Relaxed structures from a DFT study of the coherent interface of C54 TiSi2(001) with Al-terminated α-Al2O3(0001)

They can include metastable forms and reference structures, such as a clean host or a free molecule. Learned potentials proposed many of the starting structures, and made any amorphous part.

A slab (Al32O48Si36Ti18), relaxed in r2SCAN with the first 134 atoms held:
134
Lattice="9.5153 0 0 4.7153 8.2648 0 0 0 29.5998" pbc="T T F"
Si 7.045 6.929 5.332
Ti 9.455 0.003 5.376
Si 2.436 1.167 5.343
Si 9.429 2.812 5.331
Si 9.545 5.274 5.336
Si 7.15 1.487 5.362
Si 4.744 2.396 5.402
Ti 2.433 3.96 5.4
Ti 7.03 4.109 5.382
Si 4.723 5.673 5.373
Si 11.836 6.588 5.369
Ti 9.54 8.085 5.395
Ti 4.739 4.04 7.419
Si 9.549 1.367 7.481
Si 2.35 2.576 7.528
Si 7.064 2.667 7.501
Si 11.91 5.408 7.504
Si 7.13 5.492 7.495
Si 9.437 6.707 7.489
Si 4.701 6.813 7.514
Ti 11.842 8.175 7.466
Si 4.767 1.276 7.56
Ti 9.496 4.036 7.583
Ti 7.091 8.17 7.564
Ti 8.313 1.998 9.625
Si 5.988 3.407 9.65
Si 3.503 4.649 9.609
Ti 10.683 6.093 9.635
Si 13.095 7.508 9.635
Si 1.044 0.601 9.666
Si 5.882 0.576 9.679
Ti 3.551 1.932 9.746
Si 10.795 3.341 9.69
Si 8.175 4.728 9.665
Ti 5.922 6.14 9.673
Si 8.43 7.496 9.652
Si 7.109 8.187 11.569
Si 8.21 0.586 11.715
Si 8.441 3.404 11.735
Si 4.744 4.01 11.712
Si 10.553 4.673 11.731
Ti 12.942 6.11 11.726
Ti 6.031 1.903 11.829
Ti 8.364 6.057 11.836
Si 10.837 7.43 11.815
Ti 10.629 2.02 11.87
Si 5.892 6.11 12.271
Si 3.581 1.961 12.464
Si 2.685 4.118 13.214
Si 6.865 4.175 13.199
Si 4.636 7.797 13.333
Si 9.25 8.102 13.299
Ti 11.742 6.947 14.471
Ti 7.051 7.022 14.476
Al 2.363 4.12 15.632
Al 7.097 4.128 15.627
Al 4.73 0.131 15.693
Al 9.475 0.118 15.682
O 11.074 5.696 16.035
O 6.33 5.719 16.062
O 8.543 6.928 16.145
O 13.286 6.919 16.141
O 11.153 8.241 16.112
O 6.393 8.262 16.103
O 3.937 1.542 16.229
O 8.691 1.535 16.212
O 6.236 2.766 16.23
O 10.991 2.767 16.208
O 3.992 4.167 16.221
O 8.735 4.166 16.195
Al 4.713 5.574 17.016
Al 9.461 5.566 17.008
Al 2.359 1.466 17.063
Al 7.12 1.461 17.063
Al 4.731 2.835 17.325
Al 9.483 2.834 17.306
Al 7.101 6.955 17.453
Al 11.859 6.958 17.457
O 3.094 0.156 18.334
O 7.854 0.157 18.334
O 0.895 1.428 18.312
O 5.655 1.423 18.318
O 5.475 4.333 18.303
O 10.231 4.33 18.288
O 3.24 5.591 18.327
O 8.001 5.589 18.326
O 5.435 6.87 18.274
O 10.195 6.863 18.272
O 3.101 2.717 18.355
O 7.863 2.715 18.352
Al 4.745 0.076 19.191
Al 9.505 0.08 19.19
Al 7.106 4.188 19.174
Al 11.859 4.19 19.173
Al 2.363 1.456 19.633
Al 7.121 1.455 19.633
Al 4.722 5.572 19.623
Al 9.479 5.572 19.618
O 1.471 0.075 20.509
O 6.23 0.073 20.51
O 3.998 1.346 20.517
O 8.755 1.346 20.517
O 6.371 2.918 20.507
O 11.126 2.918 20.506
O 3.828 4.211 20.509
O 8.587 4.211 20.507
O 6.354 5.49 20.504
O 11.11 5.488 20.5
O 8.743 7.044 20.499
O 13.501 7.045 20.501
Al 4.735 2.822 21.512
Al 9.492 2.822 21.511
Al 7.094 6.954 21.51
Al 11.851 6.953 21.509
Al 4.754 0.066 21.786
Al 9.511 0.066 21.786
Al 7.108 4.2 21.777
Al 11.865 4.199 21.777
O 3.229 2.884 22.648
O 7.987 2.885 22.648
O 7.799 5.618 22.648
O 12.556 5.618 22.647
O 5.444 1.485 22.656
O 10.202 1.486 22.656
O 5.535 4.099 22.652
O 10.293 4.098 22.651
O 5.589 7.017 22.653
O 10.347 7.016 22.652
O 7.893 8.228 22.653
O 12.651 8.228 22.654
Al 2.369 1.439 22.796
Al 7.127 1.44 22.797
Al 4.723 5.573 22.787
Al 9.481 5.573 22.787

A slab (Al32O48Si36Ti18), relaxed in r2SCAN with the first 134 atoms held:
134
Lattice="9.5153 0 0 4.7153 8.2648 0 0 0 29.5998" pbc="T T F"
Ti 2.535 0.072 5.337
Si 9.601 6.613 5.338
Si 9.604 1.207 5.271
Si 2.511 2.895 5.267
Ti 9.578 4.04 5.344
Si 12.045 5.436 5.313
Si 7.245 5.767 5.345
Si 4.781 6.959 5.313
Si 4.859 1.654 5.391
Si 7.245 2.48 5.4
Ti 4.95 4.208 5.422
Ti 11.876 8.189 5.407
Si 2.528 1.446 7.424
Si 9.58 2.681 7.445
Ti 7.229 4.131 7.382
Ti 9.588 8.26 7.372
Ti 2.481 4.125 7.496
Si 9.619 5.47 7.481
Si 4.881 5.579 7.535
Si 11.956 6.812 7.517
Si 7.2 6.919 7.486
Ti 4.846 8.257 7.511
Si 7.265 1.342 7.563
Si 4.847 2.78 7.565
Si 3.71 0.702 9.584
Si 8.529 0.702 9.631
Ti 1.312 2.059 9.585
Si 3.612 3.459 9.643
Si 8.391 3.466 9.597
Si 6.104 4.817 9.614
Si 10.813 4.791 9.618
Ti 8.402 6.204 9.641
Si 10.708 7.564 9.56
Ti 6.058 2.061 9.722
Ti 3.654 6.214 9.701
Si 6.006 7.573 9.664
Si 12.006 8.221 11.491
Si 10.701 3.485 11.648
Si 4.906 4.12 11.594
Si 1.37 0.643 11.713
Ti 10.713 6.137 11.722
Si 8.355 7.724 11.692
Ti 3.535 2.07 11.774
Ti 8.472 2.14 11.78
Si 8.594 4.807 11.792
Ti 6.171 6.242 11.798
Si 5.986 1.976 12.342
Si 3.702 6.199 12.341
Si 9.249 0.055 13.228
Si 7.061 3.964 13.252
Si 2.554 4.378 13.255
Si 10.034 7.951 13.334
Ti 9.551 5.501 14.509
Ti 7.168 1.464 14.567
Al 4.718 0.008 15.665
Al 2.449 4.101 15.663
Al 7.047 4.176 15.677
Al 4.783 8.23 15.664
O 7.839 0.099 16.141
O 5.673 1.434 16.127
O 10.207 4.212 16.086
O 8.048 5.559 16.109
O 3.107 0.041 16.236
O 0.842 1.412 16.227
O 7.875 2.648 16.153
O 3.172 2.653 16.238
O 3.206 5.549 16.248
O 10.244 6.748 16.156
O 5.534 6.788 16.23
O 5.449 4.176 16.264
Al 9.518 2.748 17.043
Al 4.739 2.764 17.088
Al 7.105 6.901 17.074
Al 11.873 6.881 17.053
Al 2.371 1.375 17.332
Al 4.727 5.512 17.348
Al 7.133 1.372 17.495
Al 9.495 5.512 17.477
O 4.038 1.472 18.341
O 10.96 2.781 18.323
O 8.748 4.026 18.295
O 6.4 5.607 18.335
O 13.319 6.914 18.335
O 11.099 8.153 18.31
O 8.764 1.486 18.356
O 6.229 2.737 18.359
O 4.018 4.035 18.381
O 11.119 5.612 18.357
O 8.585 6.872 18.35
O 6.378 8.17 18.368
Al 0.018 0 19.2
Al 4.749 0.005 19.215
Al 2.372 4.129 19.201
Al 7.112 4.138 19.212
Al 9.511 2.748 19.649
Al 4.737 2.754 19.659
Al 7.096 6.886 19.652
Al 11.867 6.88 19.655
O 5.491 1.285 20.534
O 10.247 1.286 20.53
O 3.105 2.844 20.539
O 7.876 2.856 20.53
O 5.643 4.122 20.54
O 10.391 4.124 20.53
O 7.85 5.418 20.529
O 12.603 5.419 20.535
O 5.465 6.978 20.535
O 10.232 6.986 20.534
O 8 8.252 20.539
O 12.748 8.259 20.531
Al 2.374 1.377 21.538
Al 7.132 1.379 21.537
Al 4.732 5.51 21.537
Al 9.49 5.511 21.537
Al 4.76 0.001 21.812
Al 9.514 0 21.804
Al 2.357 4.132 21.806
Al 7.117 4.134 21.809
O 1.573 0.102 22.676
O 6.334 0.102 22.682
O 3.879 1.315 22.679
O 8.636 1.316 22.673
O 1.666 2.714 22.679
O 6.427 2.714 22.678
O 3.932 4.233 22.677
O 8.69 4.236 22.68
O 6.238 5.449 22.676
O 10.993 5.447 22.675
O 4.025 6.847 22.678
O 8.784 6.846 22.679
Al 4.744 2.759 22.821
Al 9.5 2.76 22.816
Al 7.101 6.893 22.819
Al 11.858 6.89 22.817

A slab (Al32O48Si38Ti19), relaxed in r2SCAN with the first 137 atoms held:
137
Lattice="9.5153 0 0 4.7153 8.2648 0 0 0 29.563" pbc="T T F"
Si 4.749 1.391 5.35
Ti 2.469 2.917 5.373
Si 2.475 0.087 5.337
Si 9.447 1.773 5.326
Si 9.587 4.217 5.328
Si 7.041 5.903 5.339
Si 7.134 0.46 5.368
Ti 7.048 3.074 5.37
Si 4.768 4.6 5.352
Si 11.902 5.534 5.364
Ti 9.575 7.028 5.384
Ti 4.658 7.225 5.393
Si 4.84 0.22 7.486
Si 9.535 0.339 7.513
Si 2.337 1.544 7.465
Si 7.148 1.607 7.516
Ti 4.76 2.995 7.453
Si 7.183 4.445 7.468
Si 11.884 4.386 7.511
Si 9.495 5.653 7.512
Si 4.684 5.766 7.493
Ti 11.876 7.127 7.45
Ti 9.517 2.996 7.589
Ti 7.117 7.129 7.602
Ti 3.592 0.906 9.588
Si 6.003 2.231 9.589
Si 3.513 3.767 9.591
Ti 5.939 5.097 9.601
Si 1.356 2.325 9.686
Si 8.156 3.67 9.685
Ti 10.691 5.026 9.749
Si 8.423 6.341 9.654
Si 13.136 6.518 9.671
Si 10.61 7.737 9.666
Si 5.809 7.919 9.654
Ti 8.343 0.971 9.755
Si 9.502 2.993 11.541
Si 3.681 2.407 11.58
Si 5.909 3.61 11.593
Si 6.057 6.579 11.637
Si 8.267 7.722 11.633
Si 11.857 7.115 11.684
Ti 5.824 0.977 11.903
Ti 3.693 5.004 11.9
Ti 1.352 0.904 11.979
Ti 8.175 5.103 12
Si 8.361 0.961 12.513
Si 10.685 5.02 12.507
Si 9.697 7.013 13.308
Si 4.564 7.194 13.297
Si 7.129 2.785 13.369
Si 2.336 3.128 13.352
Si 3.557 0.935 13.537
Si 5.842 5.044 13.54
Ti 9.482 2.891 14.337
Ti 4.743 2.934 14.536
Ti 7.11 7.078 14.466
Al 4.794 0.039 15.569
Al 7.092 4.218 15.553
Al 11.861 4.213 15.616
Al 14.179 8.24 15.579
O 8.738 1.537 16.028
O 8.786 4.114 16.08
O 6.373 8.253 16.122
O 6.402 0.028 16.207
O 4.021 1.561 16.228
O 6.196 2.819 16.212
O 10.957 2.777 16.171
O 4.026 4.121 16.174
O 11.067 5.635 16.188
O 6.371 5.7 16.243
O 8.546 6.929 16.188
O 13.371 6.897 16.284
Al 2.371 1.432 17.03
Al 7.128 1.434 17.017
Al 9.483 5.562 17.024
Al 4.732 5.573 17.087
Al 11.846 6.945 17.32
Al 9.51 2.805 17.408
Al 4.749 2.802 17.496
Al 7.108 6.935 17.477
O 3.108 0.166 18.327
O 7.874 0.179 18.313
O 0.896 1.413 18.298
O 3.081 2.711 18.336
O 7.866 2.711 18.282
O 10.211 4.275 18.326
O 3.261 5.549 18.345
O 8.028 5.543 18.329
O 10.204 6.833 18.318
O 5.666 1.442 18.368
O 5.469 4.292 18.352
O 5.477 6.839 18.377
Al 4.766 0.042 19.188
Al 9.5 0.049 19.187
Al 7.121 4.174 19.198
Al 11.859 4.194 19.192
Al 2.37 1.432 19.642
Al 7.131 1.418 19.628
Al 9.49 5.563 19.63
Al 4.723 5.565 19.659
O 1.478 0.065 20.523
O 6.237 0.051 20.52
O 4.004 1.334 20.521
O 8.764 1.337 20.511
O 6.397 2.895 20.512
O 11.138 2.895 20.514
O 3.837 4.186 20.532
O 8.595 4.189 20.516
O 6.365 5.464 20.53
O 11.118 5.462 20.52
O 8.74 7.029 20.51
O 13.495 7.033 20.524
Al 4.744 2.802 21.525
Al 9.5 2.803 21.521
Al 7.101 6.935 21.525
Al 11.857 6.936 21.524
Al 4.759 0.048 21.789
Al 9.516 0.049 21.792
Al 7.118 4.182 21.794
Al 11.876 4.178 21.795
O 5.451 1.466 22.661
O 10.205 1.467 22.664
O 3.237 2.863 22.665
O 7.997 2.867 22.662
O 5.544 4.077 22.667
O 10.301 4.078 22.664
O 7.81 5.599 22.666
O 12.565 5.599 22.667
O 5.595 6.998 22.663
O 10.353 6.998 22.66
O 7.902 8.21 22.664
O 12.658 8.214 22.664
Al 2.372 1.419 22.801
Al 7.133 1.424 22.804
Al 4.732 5.553 22.808
Al 9.492 5.554 22.806

A slab (Al32O48Si38Ti19), relaxed in r2SCAN with the first 137 atoms held:
137
Lattice="9.5153 0 0 4.7153 8.2648 0 0 0 29.5998" pbc="T T F"
Si 7.002 1.766 5.332
Ti 4.585 3.003 5.455
Si 6.992 4.237 5.224
Si 9.568 6.065 5.231
Si 4.836 0.283 5.339
Si 9.512 0.605 5.305
Si 2.341 1.434 5.301
Ti 9.482 3.194 5.315
Ti 7.081 7.113 5.32
Si 11.835 4.752 5.416
Si 4.713 5.561 5.414
Ti 11.972 7.31 5.471
Si 2.371 0.283 7.433
Si 9.476 1.761 7.425
Ti 2.357 3.082 7.385
Si 9.496 4.552 7.4
Si 7.061 5.749 7.402
Ti 4.693 7.227 7.384
Ti 7.088 3.086 7.519
Ti 9.469 7.219 7.521
Si 7.123 0.409 7.588
Si 4.723 1.638 7.578
Si 4.727 4.438 7.592
Si 11.839 5.87 7.6
Ti 1.151 1.009 9.536
Si 10.67 3.842 9.525
Si 5.901 6.457 9.541
Si 8.313 2.31 9.583
Si 3.434 2.373 9.616
Ti 8.297 5.172 9.576
Si 13.083 7.884 9.644
Si 8.262 7.982 9.607
Si 6.014 3.825 9.67
Si 10.601 6.562 9.687
Ti 5.912 1.029 9.779
Ti 3.528 5.137 9.762
Si 10.574 2.495 11.533
Si 4.711 3.086 11.466
Si 5.916 7.782 11.548
Si 8.326 3.678 11.558
Si 8.153 6.669 11.615
Si 11.843 7.214 11.602
Ti 3.406 0.982 11.914
Ti 8.464 1.052 11.894
Ti 10.549 5.076 11.859
Ti 6.068 5.187 11.965
Si 5.897 1.052 12.479
Si 3.542 5.108 12.474
Si 2.358 3.209 13.33
Si 4.581 7.066 13.302
Si 9.625 7.303 13.291
Si 7.098 2.879 13.356
Si 1.238 0.984 13.493
Si 8.44 5.106 13.519
Ti 4.703 2.943 14.289
Ti 9.488 2.866 14.525
Ti 7.084 6.987 14.474
Al 7.124 4.189 15.541
Al 9.47 0.015 15.552
Al 11.831 4.21 15.612
Al 9.51 8.239 15.589
O 3.978 1.522 16.02
O 8.727 1.541 16.109
O 4.03 4.122 16.058
O 6.337 5.678 16.111
O 6.401 0.017 16.205
O 6.192 2.798 16.158
O 10.944 2.781 16.217
O 8.768 4.064 16.231
O 11.048 5.629 16.199
O 8.536 6.898 16.221
O 13.368 6.916 16.249
O 6.368 8.205 16.179
Al 2.38 1.412 16.997
Al 7.112 1.43 17.02
Al 4.721 5.566 17.02
Al 9.48 5.544 17.065
Al 11.85 6.939 17.309
Al 4.751 2.799 17.387
Al 9.5 2.789 17.482
Al 7.098 6.928 17.464
O 3.121 0.164 18.306
O 7.863 0.162 18.316
O 0.903 1.398 18.317
O 5.641 1.436 18.317
O 3.101 2.696 18.265
O 7.843 2.689 18.323
O 5.468 4.283 18.285
O 3.262 5.53 18.303
O 8.006 5.538 18.334
O 5.472 6.813 18.346
O 10.204 6.822 18.324
O 10.213 4.268 18.365
Al 4.766 0.039 19.173
Al 9.495 0.027 19.175
Al 7.099 4.166 19.188
Al 11.877 4.175 19.173
Al 2.37 1.411 19.619
Al 7.128 1.412 19.62
Al 4.72 5.551 19.619
Al 9.491 5.552 19.643
O 1.479 0.043 20.508
O 6.231 0.047 20.505
O 4.001 1.323 20.502
O 8.762 1.322 20.508
O 6.382 2.883 20.5
O 11.149 2.88 20.494
O 3.837 4.172 20.496
O 8.59 4.177 20.519
O 6.354 5.445 20.511
O 11.124 5.454 20.516
O 8.736 7.018 20.505
O 13.495 7.016 20.501
Al 4.741 2.789 21.506
Al 9.499 2.789 21.511
Al 7.097 6.922 21.512
Al 11.857 6.923 21.509
Al 4.755 0.035 21.777
Al 9.516 0.036 21.777
Al 7.115 4.166 21.785
Al 11.875 4.169 21.775
O 5.447 1.453 22.647
O 10.207 1.455 22.649
O 3.237 2.854 22.644
O 10.301 4.065 22.649
O 12.567 5.585 22.649
O 5.593 6.986 22.648
O 10.351 6.985 22.647
O 12.656 8.198 22.649
O 7.993 2.851 22.653
O 5.54 4.064 22.652
O 7.805 5.587 22.655
O 7.899 8.199 22.652
Al 2.374 1.41 22.784
Al 7.129 1.407 22.792
Al 4.733 5.541 22.793
Al 9.488 5.54 22.793

A slab (Al32O48Si38Ti19), relaxed in r2SCAN with the first 137 atoms held:
137
Lattice="9.5153 0 0 4.7153 8.2648 0 0 0 29.5998" pbc="T T F"
Si 4.71 1.382 5.396
Ti 2.409 3.104 5.435
Si 7.103 0.112 5.362
Si 2.373 0.493 5.408
Si 9.488 1.77 5.376
Ti 7.011 2.904 5.435
Si 9.446 4.219 5.365
Si 4.717 4.63 5.395
Si 7.066 5.52 5.412
Si 11.87 5.927 5.35
Ti 9.384 7.031 5.424
Ti 4.779 7.243 5.438
Si 4.764 0.208 7.511
Si 2.297 1.671 7.53
Ti 4.715 3.002 7.475
Si 7.126 4.336 7.522
Si 11.83 4.493 7.546
Si 9.472 5.656 7.548
Si 4.664 5.797 7.517
Ti 7.067 7.142 7.494
Si 9.472 0.361 7.561
Si 7.117 1.515 7.554
Ti 9.476 3.003 7.634
Ti 11.831 7.14 7.615
Ti 3.541 0.944 9.598
Si 5.968 2.229 9.626
Si 3.451 3.766 9.623
Ti 5.902 5.075 9.592
Si 8.333 6.379 9.63
Si 8.146 3.638 9.736
Si 13.164 6.494 9.719
Si 10.494 7.789 9.719
Si 5.808 7.925 9.651
Si 10.787 2.356 9.771
Ti 10.651 5.077 9.827
Ti 8.283 0.932 9.861
Si 3.647 2.396 11.623
Si 5.803 3.613 11.606
Si 6.022 6.532 11.608
Si 11.823 7.138 11.6
Si 8.18 7.777 11.631
Si 9.396 2.95 11.661
Ti 3.637 5.018 11.942
Ti 8.135 5.119 11.93
Ti 1.285 0.883 12.04
Ti 5.778 0.98 11.979
Si 10.633 5.091 12.583
Si 8.288 0.888 12.791
Si 7.142 2.885 13.344
Si 2.263 3.166 13.326
Si 9.468 6.98 13.371
Si 4.624 7.135 13.353
Si 5.854 5.012 13.516
Si 3.477 0.974 13.566
Ti 9.442 2.86 14.385
Ti 11.793 6.994 14.377
Ti 7.054 7.064 14.519
Al 9.477 0.009 15.57
Al 4.7 0.096 15.598
Al 2.423 4.07 15.605
Al 6.993 4.135 15.598
O 11.094 5.62 16.038
O 8.73 1.524 16.104
O 8.742 4.105 16.055
O 11.125 8.227 16.079
O 10.929 2.736 16.204
O 8.53 6.911 16.193
O 13.285 6.891 16.202
O 6.343 8.215 16.183
O 3.947 1.479 16.326
O 6.238 2.755 16.306
O 4.007 4.128 16.27
O 6.341 5.677 16.252
Al 7.111 1.405 17.042
Al 9.471 5.531 16.975
Al 2.343 1.399 17.094
Al 4.7 5.546 17.086
Al 4.728 2.789 17.383
Al 9.487 2.772 17.435
Al 11.846 6.906 17.427
Al 7.083 6.9 17.5
O 7.853 0.133 18.306
O 0.87 1.388 18.34
O 7.872 2.671 18.345
O 10.212 4.274 18.285
O 8.016 5.51 18.329
O 10.193 6.81 18.276
O 3.066 0.109 18.386
O 5.659 1.379 18.355
O 3.06 2.676 18.371
O 5.446 4.277 18.377
O 3.222 5.553 18.36
O 5.424 6.82 18.362
Al 4.738 0.022 19.194
Al 9.482 0.024 19.216
Al 7.093 4.141 19.199
Al 11.85 4.156 19.198
Al 7.101 1.4 19.643
Al 9.464 5.528 19.623
Al 2.355 1.406 19.668
Al 4.712 5.528 19.666
O 1.454 0.035 20.547
O 6.221 0.017 20.522
O 3.99 1.303 20.539
O 8.735 1.297 20.531
O 6.369 2.868 20.527
O 11.109 2.87 20.528
O 3.811 4.163 20.542
O 8.578 4.16 20.522
O 6.35 5.443 20.539
O 11.092 5.434 20.515
O 8.731 6.995 20.512
O 13.477 7.001 20.534
Al 4.723 2.773 21.536
Al 9.478 2.774 21.534
Al 7.081 6.906 21.537
Al 11.836 6.905 21.531
Al 4.742 0.019 21.796
Al 9.495 0.017 21.814
Al 11.852 4.148 21.802
Al 7.097 4.155 21.801
O 5.433 1.436 22.672
O 10.184 1.439 22.681
O 3.215 2.833 22.674
O 7.976 2.839 22.67
O 5.522 4.05 22.675
O 10.279 4.05 22.674
O 7.789 5.571 22.674
O 12.54 5.569 22.672
O 5.574 6.966 22.682
O 10.333 6.969 22.666
O 7.883 8.179 22.672
O 12.635 8.181 22.68
Al 2.352 1.388 22.818
Al 7.114 1.394 22.817
Al 4.707 5.523 22.819
Al 9.471 5.525 22.806

A slab (Al32O48Si40Ti20), relaxed in r2SCAN with the first 140 atoms held:
140
Lattice="9.5153 0 0 4.7153 8.2648 0 0 0 29.5998" pbc="T T F"
Si 5.253 0.966 4.824
Ti 2.868 2.307 4.854
Si 5.366 3.472 4.818
Si 12.361 5.105 4.811
Si 12.477 7.608 4.817
Si 0.545 0.609 4.865
Ti 7.755 2.141 4.892
Si 10.077 3.836 4.863
Si 7.658 4.74 4.868
Ti 5.35 6.27 4.856
Ti 9.971 6.435 4.894
Si 7.659 7.968 4.873
Ti 10.055 2.222 6.918
Ti 7.68 6.35 6.923
Si 7.646 0.775 7.014
Si 2.92 0.873 7.003
Ti 5.329 2.22 7.046
Si 7.723 3.59 7.026
Si 2.965 3.658 6.98
Si 5.264 4.915 6.986
Si 10.006 4.984 7.023
Ti 12.41 6.352 7.039
Si 5.312 7.702 6.998
Si 10.081 7.799 7.015
Ti 8.903 0.141 9.138
Si 1.756 1.582 9.084
Si 4.078 2.893 9.134
Si 8.878 2.894 9.149
Ti 11.26 4.3 9.135
Si 4.156 5.69 9.116
Si 6.476 7 9.101
Ti 4.117 0.166 9.162
Si 6.541 1.533 9.195
Ti 6.476 4.272 9.159
Si 8.866 5.685 9.159
Si 11.2 7.043 9.184
Ti 1.766 0.18 11.197
Si 8.87 1.543 11.245
Ti 4.126 4.313 11.232
Si 4.043 1.614 11.316
Si 1.88 2.859 11.26
Si 6.514 2.912 11.286
Ti 8.874 4.265 11.349
Si 6.403 5.74 11.31
Si 11.229 5.67 11.254
Si 4.247 6.99 11.267
Si 8.874 7.043 11.276
Ti 6.517 0.132 11.38
Si 9.777 0.463 13.243
Si 10.214 3.066 13.314
Si 5.15 3.163 13.293
Si 12.124 4.587 13.258
Si 7.382 4.909 13.347
Si 12.589 7.183 13.322
Si 7.505 7.307 13.279
Si 4.994 0.766 13.359
Ti 7.662 2.147 13.423
Ti 10.017 6.278 13.418
Ti 2.311 1.183 14.565
Ti 4.66 5.311 14.571
Al 2.302 4.031 15.641
Al 4.659 8.161 15.631
Al 7.136 4.065 15.706
Al 9.494 8.195 15.713
O 7.916 2.549 16.089
O 10.275 6.68 16.094
O 3.071 0.001 16.219
O 0.9 1.285 16.225
O 3.101 2.533 16.179
O 5.431 4.134 16.222
O 3.259 5.418 16.233
O 5.459 6.666 16.175
O 5.594 1.331 16.304
O 10.207 4.078 16.262
O 7.951 5.464 16.302
O 12.565 8.21 16.261
Al 4.715 2.664 17.095
Al 9.478 2.657 17.07
Al 7.071 6.796 17.093
Al 11.837 6.791 17.073
Al 7.103 1.274 17.369
Al 9.461 5.406 17.37
Al 2.345 1.29 17.52
Al 4.703 5.423 17.522
O 8.746 1.394 18.338
O 11.104 5.527 18.34
O 3.976 1.4 18.398
O 6.197 2.686 18.351
O 10.947 2.655 18.388
O 3.966 3.929 18.365
O 8.729 3.927 18.359
O 6.334 5.533 18.398
O 8.554 6.819 18.35
O 13.305 6.788 18.389
O 6.323 8.062 18.364
O 11.088 8.06 18.359
Al 7.099 4.042 19.228
Al 2.317 4.052 19.231
Al 4.675 8.185 19.23
Al 9.457 8.174 19.228
Al 4.717 2.663 19.685
Al 9.464 2.668 19.666
Al 7.075 6.796 19.684
Al 11.822 6.8 19.668
O 0.694 1.198 20.547
O 3.052 5.33 20.548
O 5.461 1.197 20.553
O 3.081 2.765 20.565
O 7.837 2.761 20.557
O 5.604 4.036 20.56
O 10.362 4.039 20.551
O 7.819 5.33 20.553
O 5.439 6.897 20.565
O 10.194 6.893 20.558
O 7.962 8.169 20.56
O 12.72 8.172 20.551
Al 2.34 1.293 21.561
Al 7.099 1.291 21.558
Al 4.697 5.425 21.561
Al 9.456 5.424 21.558
Al 2.325 4.045 21.829
Al 7.081 4.046 21.83
Al 4.682 8.178 21.828
Al 9.439 8.179 21.83
O 1.54 0.018 22.703
O 6.298 0.015 22.7
O 3.846 1.23 22.699
O 8.602 1.227 22.697
O 1.63 2.628 22.698
O 6.391 2.627 22.7
O 8.656 4.148 22.699
O 3.898 4.151 22.703
O 6.204 5.362 22.699
O 10.96 5.359 22.697
O 3.988 6.76 22.699
O 8.748 6.76 22.7
Al 4.708 2.675 22.841
Al 9.464 2.671 22.84
Al 7.066 6.807 22.84
Al 11.822 6.804 22.84

A slab (Al32O48Si40Ti20), relaxed in r2SCAN with the first 140 atoms held:
140
Lattice="9.5153 0 0 4.7153 8.2648 0 0 0 29.5998" pbc="T T F"
Si 6.843 2.855 4.901
Ti 4.546 4.381 4.924
Ti 6.934 0.247 4.933
Ti 2.032 0.423 4.935
Si 4.54 1.593 4.883
Si 9.25 1.966 4.913
Si 2.039 3.224 4.875
Ti 9.163 4.562 4.941
Si 11.682 5.691 4.863
Si 6.847 6.073 4.917
Si 4.443 6.984 4.913
Si 9.125 7.368 4.881
Ti 9.241 0.338 6.959
Si 6.9 1.697 7.047
Si 4.426 3.031 7.045
Ti 6.853 4.458 6.981
Si 11.546 7.145 7.042
Ti 4.49 0.341 7.121
Si 2.142 1.784 7.052
Si 9.199 3.103 7.069
Ti 11.602 4.471 7.119
Si 4.49 5.831 7.059
Si 9.253 5.92 7.062
Si 6.815 7.232 7.054
Si 5.629 5.097 9.142
Si 5.658 7.946 9.12
Si 3.225 1.018 9.24
Si 8.026 0.992 9.173
Ti 5.673 2.382 9.163
Ti 10.429 2.411 9.202
Si 3.321 3.778 9.241
Si 8.065 3.799 9.192
Si 10.352 5.182 9.217
Ti 8.014 6.547 9.217
Ti 12.774 6.517 9.208
Si 10.484 7.902 9.205
Si 5.385 1.011 11.204
Ti 5.707 6.534 11.24
Si 0.917 0.935 11.314
Si 5.667 3.744 11.31
Si 10.27 3.818 11.262
Si 3.431 5.167 11.314
Si 12.955 7.912 11.306
Ti 3.193 2.441 11.439
Ti 8.1 2.36 11.377
Si 8 5.124 11.361
Ti 10.456 6.513 11.431
Si 8.047 7.892 11.412
Si 6.801 0.518 13.023
Si 11.567 4.502 13.122
Si 10.154 2.173 13.299
Si 4.519 1.779 13.411
Si 6.759 3.094 13.371
Si 6.846 5.867 13.39
Si 4.546 7.039 13.399
Si 9.104 7.042 13.516
Ti 4.537 4.409 13.596
Ti 2.133 0.181 13.656
Ti 9.055 4.388 13.716
Ti 11.719 6.765 14.573
Al 9.511 0.069 15.585
Al 4.711 0.033 15.678
Al 2.35 4.105 15.653
Al 7.042 4.148 15.703
O 8.802 4.249 15.868
O 1.712 0.032 16.018
O 4.07 4.161 15.992
O 8.725 1.478 16.23
O 6.307 5.618 16.248
O 11.113 5.626 16.207
O 13.298 6.92 16.209
O 11.13 8.17 16.164
O 3.981 1.494 16.255
O 6.279 2.728 16.304
O 11.027 2.75 16.271
O 8.624 6.918 16.35
Al 4.708 5.54 17.046
Al 2.388 1.389 17.073
Al 7.147 1.37 17.073
Al 9.467 5.526 17.063
Al 4.773 2.739 17.389
Al 9.537 2.695 17.39
Al 7.103 6.888 17.368
Al 11.858 6.903 17.509
O 0.914 1.354 18.342
O 3.124 2.669 18.348
O 7.895 2.663 18.341
O 5.438 4.234 18.339
O 10.202 4.227 18.291
O 3.254 5.492 18.323
O 8.012 5.472 18.326
O 5.445 6.808 18.315
O 3.082 0.102 18.36
O 7.863 0.101 18.376
O 5.673 1.347 18.354
O 10.231 6.769 18.388
Al 7.105 4.115 19.191
Al 11.858 4.113 19.196
Al 4.721 8.257 19.215
Al 9.456 8.254 19.209
Al 4.73 5.494 19.645
Al 2.375 1.367 19.653
Al 7.127 1.367 19.661
Al 9.473 5.497 19.652
O 4.004 1.27 20.536
O 8.763 1.271 20.539
O 1.62 2.836 20.515
O 6.383 2.837 20.52
O 3.832 4.134 20.535
O 8.593 4.13 20.537
O 6.362 5.406 20.521
O 11.116 5.393 20.52
O 3.983 6.961 20.524
O 8.734 6.966 20.529
O 6.189 8.263 20.542
O 10.95 8.262 20.551
Al 4.739 2.742 21.532
Al 9.497 2.741 21.535
Al 7.096 6.874 21.535
Al 11.854 6.872 21.536
Al 2.355 4.118 21.797
Al 7.115 4.118 21.798
Al 4.714 8.251 21.811
Al 9.473 8.25 21.811
O 5.445 1.407 22.681
O 10.206 1.407 22.68
O 3.232 2.803 22.667
O 7.99 2.802 22.67
O 5.539 4.017 22.667
O 10.298 4.015 22.672
O 7.8 5.536 22.675
O 12.557 5.536 22.673
O 5.591 6.933 22.673
O 10.348 6.929 22.674
O 7.898 8.148 22.681
O 12.656 8.146 22.681
Al 2.372 1.358 22.823
Al 7.128 1.357 22.818
Al 4.725 5.49 22.806
Al 9.482 5.487 22.817
